Relaxed surfaces of ZrRhP (Pnma)

Miller indices refer to the conventional cell with roughly a = 6.5 Å, b = 3.9 Å, c = 7.3 Å. A slab's termination, or an adsorbate's site, needn't be the most stable one. Unless it was free, the lattice is the bulk crystal's, which may come from another functional.

A (210) slab with C added as an adsorbate (1 C, 12 P, 12 Rh and 12 Zr atoms), relaxed in RPBE with the first 18 atoms held:
37
Lattice="7.4824 0 0 0 10.0878 0 0 0 21.3327" pbc="T T F"
P 6.53 2.683 6.322
P 4.694 7.727 6.322
Zr 6.034 0.075 6.515
Zr 5.189 5.119 6.515
P 2.761 4.166 7.035
P 0.98 9.21 7.035
Rh 4.208 2.288 7.117
Rh 0.414 4.544 7.148
Rh 7.016 7.332 7.117
Rh 3.327 9.588 7.148
Zr 1.421 1.75 7.434
Zr 2.321 6.793 7.434
P 4.636 0.495 8.835
P 6.587 5.539 8.835
Rh 4.187 4.891 8.971
Rh 7.037 9.935 8.971
Zr 6.085 2.782 9.07
Zr 5.139 7.826 9.07
Zr 1.401 4.38 9.75
Rh 3.291 2.268 9.848
Zr 2.348 9.44 9.786
Rh 0.451 7.338 9.854
P 0.887 1.621 10.023
P 2.862 6.682 10
Zr 5.14 0.399 11.426
Zr 6.2 5.346 11.5
Rh 7.046 2.655 11.687
Rh 3.29 4.896 11.678
Rh 4.169 7.674 11.695
Rh 0.475 9.867 11.738
P 4.68 2.996 11.802
P 6.517 8.011 11.789
C 1.105 4.513 11.958
Zr 1.461 6.909 12.316
Zr 2.189 2.241 12.386
P 2.789 9.553 12.481
P 0.376 4.153 13.562

A (210) slab (12 P, 12 Rh and 12 Zr atoms), relaxed in RPBE with the first 18 atoms held:
36
Lattice="7.4824 0 0 0 10.0878 0 0 0 21.3327" pbc="T T F"
P 6.53 2.683 6.322
P 4.694 7.727 6.322
Zr 6.034 0.075 6.515
Zr 5.189 5.119 6.515
P 2.761 4.166 7.035
P 0.98 9.21 7.035
Rh 4.208 2.288 7.117
Rh 0.414 4.544 7.148
Rh 7.016 7.332 7.117
Rh 3.327 9.588 7.148
Zr 1.421 1.75 7.434
Zr 2.321 6.793 7.434
P 4.636 0.495 8.835
P 6.587 5.539 8.835
Rh 4.187 4.891 8.971
Rh 7.037 9.935 8.971
Zr 6.085 2.782 9.07
Zr 5.139 7.826 9.07
Zr 1.398 4.399 9.762
Zr 2.343 9.442 9.762
Rh 3.298 2.291 9.861
Rh 0.444 7.333 9.861
P 0.896 1.642 9.997
P 2.846 6.687 9.998
Zr 5.164 0.384 11.397
Zr 6.06 5.43 11.398
Rh 7.069 2.636 11.685
Rh 3.276 4.888 11.715
Rh 4.155 7.681 11.686
Rh 0.465 9.934 11.717
P 4.723 3.011 11.8
P 6.502 8.056 11.797
Zr 2.293 2.061 12.316
Zr 1.448 7.102 12.316
P 0.954 4.495 12.512
P 2.788 9.54 12.511

A (210) slab with CH3 added as an adsorbate (1 C, 3 H, 12 P, 12 Rh and 12 Zr atoms), relaxed in RPBE with the first 18 atoms held:
40
Lattice="7.4824 0 0 0 10.0878 0 0 0 21.3327" pbc="T T F"
P 6.53 2.683 6.322
P 4.694 7.727 6.322
Zr 6.034 0.075 6.515
Zr 5.189 5.119 6.515
P 2.761 4.166 7.035
P 0.98 9.21 7.035
Rh 4.208 2.288 7.117
Rh 0.414 4.544 7.148
Rh 7.016 7.332 7.117
Rh 3.327 9.588 7.148
Zr 1.421 1.75 7.434
Zr 2.321 6.793 7.434
P 4.636 0.495 8.835
P 6.587 5.539 8.835
Rh 4.187 4.891 8.971
Rh 7.037 9.935 8.971
Zr 6.085 2.782 9.07
Zr 5.139 7.826 9.07
Rh 3.288 2.295 9.835
Zr 1.408 4.411 9.759
Rh 0.431 7.332 9.836
Zr 2.336 9.43 9.764
P 0.899 1.646 9.985
P 2.818 6.7 10.029
Zr 5.161 0.4 11.394
Zr 6.081 5.445 11.403
Rh 7.055 2.626 11.667
Rh 3.274 4.927 11.725
Rh 4.157 7.7 11.691
P 6.527 8.064 11.743
Rh 0.484 9.942 11.703
P 4.709 3.036 11.763
Zr 2.299 2.078 12.306
P 0.947 4.477 12.461
P 2.818 9.58 12.478
Zr 1.442 7.139 12.603
C 1.131 7.241 14.846
H 0.277 6.652 15.218
H 1.019 8.273 15.214
H 2.049 6.821 15.302

A (210) slab with CH3 added as an adsorbate (1 C, 3 H, 12 P, 12 Rh and 12 Zr atoms), relaxed in RPBE with the first 18 atoms held:
40
Lattice="7.4824 0 0 0 10.0878 0 0 0 21.3327" pbc="T T F"
P 6.53 2.683 6.322
P 4.694 7.727 6.322
Zr 6.034 0.075 6.515
Zr 5.189 5.119 6.515
P 2.761 4.166 7.035
P 0.98 9.21 7.035
Rh 4.208 2.288 7.117
Rh 0.414 4.544 7.148
Rh 7.016 7.332 7.117
Rh 3.327 9.588 7.148
Zr 1.421 1.75 7.434
Zr 2.321 6.793 7.434
P 4.636 0.495 8.835
P 6.587 5.539 8.835
Rh 4.187 4.891 8.971
Rh 7.037 9.935 8.971
Zr 6.085 2.782 9.07
Zr 5.139 7.826 9.07
Rh 3.277 2.282 9.845
Zr 1.39 4.383 9.759
Rh 0.427 7.342 9.84
Zr 2.342 9.44 9.771
P 0.89 1.624 10.026
P 2.836 6.68 9.991
Zr 5.153 0.395 11.398
Zr 6.054 5.434 11.4
Rh 7.039 2.682 11.663
Rh 3.262 4.893 11.71
Rh 4.186 7.671 11.662
P 6.525 8.069 11.743
P 4.686 3.01 11.782
Rh 0.393 10.052 11.913
Zr 1.459 7.116 12.291
Zr 2.262 2.059 12.373
P 0.944 4.518 12.507
P 2.822 9.522 12.478
C 0.318 0.798 13.962
H 6.864 1.302 14.232
H 1.119 1.476 14.359
H 0.426 9.976 14.568
